Relaxed structures: R-3c AlF3(01-12) on P42/mnm MgF2(100)

3 cells of AlF3(01-12) on 5 of MgF2(100), with [2-1-10] along [010]; the film is strained by +0.9% and −4.3% in the plane and −0.8% along its normal. The learned potential PET-MAD placed the film on the substrate, for up to three pairs of terminations. DFT then relaxed up to 6 Å on each side of the interface, with the rest of the substrate held and the rest of the film rigid, and the same atoms of each slab alone.

The strained slab of R-3c AlF3(01-12) alone (36 Al and 108 F atoms), relaxed in r2SCAN+rVV10:
144
Lattice="0 4.5863 0 -15.1333 0 0 0 0 34.56" pbc="T T F"
F -14.325 0.805 6.985
F -9.28 0.805 6.989
F -4.235 0.804 6.989
F -12.707 2.431 8.203
F -7.66 2.43 8.204
F -2.615 2.431 8.203
F -10.236 2.873 8.254
F -5.194 2.872 8.253
F -0.149 2.871 8.25
Al -14.212 1.421 8.528
Al -9.167 1.423 8.531
Al -4.122 1.423 8.531
Al -11.667 3.671 8.869
Al -6.623 3.672 8.87
Al -1.576 3.671 8.869
F -13.107 0.066 9.084
F -8.063 0.067 9.085
F -3.015 0.067 9.082
F -10.703 0.537 9.084
F -5.657 0.537 9.083
F -0.615 0.539 9.086
F -14.091 1.937 10.356
F -9.04 1.944 10.357
F -3.998 1.944 10.357
F -11.56 3.072 10.492
F -6.519 3.072 10.493
F -1.47 3.073 10.493
F -12.434 0.528 11.72
F -7.395 0.523 11.72
F -2.348 0.524 11.719
F -14.969 4.568 11.713
F -9.921 4.564 11.713
F -4.879 4.566 11.715
Al -13.957 1.41 12.09
Al -8.915 1.411 12.09
Al -3.869 1.411 12.09
Al -11.431 3.699 12.172
Al -6.389 3.698 12.172
Al -1.342 3.697 12.173
F -12.959 2.829 12.545
F -7.919 2.832 12.542
F -2.873 2.832 12.542
F -10.422 2.274 12.552
F -5.376 2.276 12.554
F -0.332 2.272 12.554
F -13.828 0.878 13.848
F -8.783 0.878 13.848
F -3.739 0.878 13.848
F -11.292 4.267 13.846
F -6.248 4.267 13.846
F -1.203 4.267 13.846
F -12.204 2.295 15.159
F -7.16 2.295 15.159
F -2.115 2.295 15.159
F -14.726 2.843 15.163
F -9.682 2.843 15.163
F -4.637 2.843 15.163
Al -13.722 1.423 15.562
Al -8.678 1.423 15.562
Al -3.633 1.423 15.562
Al -11.199 3.716 15.561
Al -6.155 3.716 15.561
Al -1.111 3.716 15.561
F -12.719 0.002 15.954
F -7.675 0.002 15.954
F -2.63 0.002 15.954
F -10.193 0.548 15.964
F -5.148 0.548 15.964
F -0.104 0.548 15.964
F -13.615 1.974 17.275
F -8.57 1.974 17.275
F -3.526 1.974 17.275
F -11.106 3.171 17.277
F -6.061 3.171 17.277
F -1.017 3.171 17.277
F -14.527 0.002 18.588
F -9.483 0.002 18.588
F -4.438 0.002 18.588
F -12.004 0.55 18.592
F -6.96 0.55 18.592
F -1.915 0.55 18.592
Al -13.522 1.423 18.99
Al -8.478 1.423 18.99
Al -3.433 1.423 18.99
Al -11 3.717 18.991
Al -5.956 3.717 18.991
Al -0.911 3.717 18.991
F -15.042 2.295 19.384
F -9.997 2.295 19.384
F -4.953 2.295 19.384
F -12.515 2.841 19.393
F -7.471 2.841 19.393
F -2.426 2.841 19.393
F -13.428 0.878 20.706
F -8.384 0.878 20.706
F -3.34 0.878 20.706
F -10.893 4.267 20.704
F -5.848 4.267 20.704
F -0.804 4.267 20.704
F -11.805 2.295 22.017
F -6.761 2.295 22.017
F -1.716 2.295 22.017
F -14.327 2.843 22.021
F -9.282 2.843 22.021
F -4.238 2.843 22.021
Al -13.32 1.417 22.387
Al -8.275 1.417 22.387
Al -3.231 1.417 22.387
Al -10.792 3.707 22.467
Al -5.747 3.707 22.467
Al -0.703 3.707 22.467
F -12.31 0.008 22.841
F -7.266 0.008 22.841
F -2.222 0.008 22.841
F -14.829 0.555 22.844
F -9.784 0.555 22.844
F -4.74 0.555 22.844
F -13.189 2.042 24.067
F -8.145 2.042 24.067
F -3.101 2.042 24.067
F -10.663 3.178 24.209
F -5.618 3.178 24.209
F -0.574 3.178 24.209
F -11.642 0.469 25.496
F -6.598 0.469 25.496
F -1.553 0.469 25.496
F -14.047 4.578 25.49
F -9.002 4.578 25.49
F -3.958 4.578 25.49
Al -13.086 1.45 25.695
Al -8.041 1.45 25.695
Al -2.997 1.45 25.695
Al -10.542 3.697 26.045
Al -5.497 3.697 26.045
Al -0.453 3.697 26.045
F -14.518 2.243 26.317
F -9.474 2.243 26.317
F -4.43 2.243 26.317
F -12.05 2.696 26.367
F -7.005 2.696 26.367
F -1.961 2.696 26.367
F -10.421 4.299 27.6
F -5.376 4.299 27.6
F -0.332 4.299 27.6
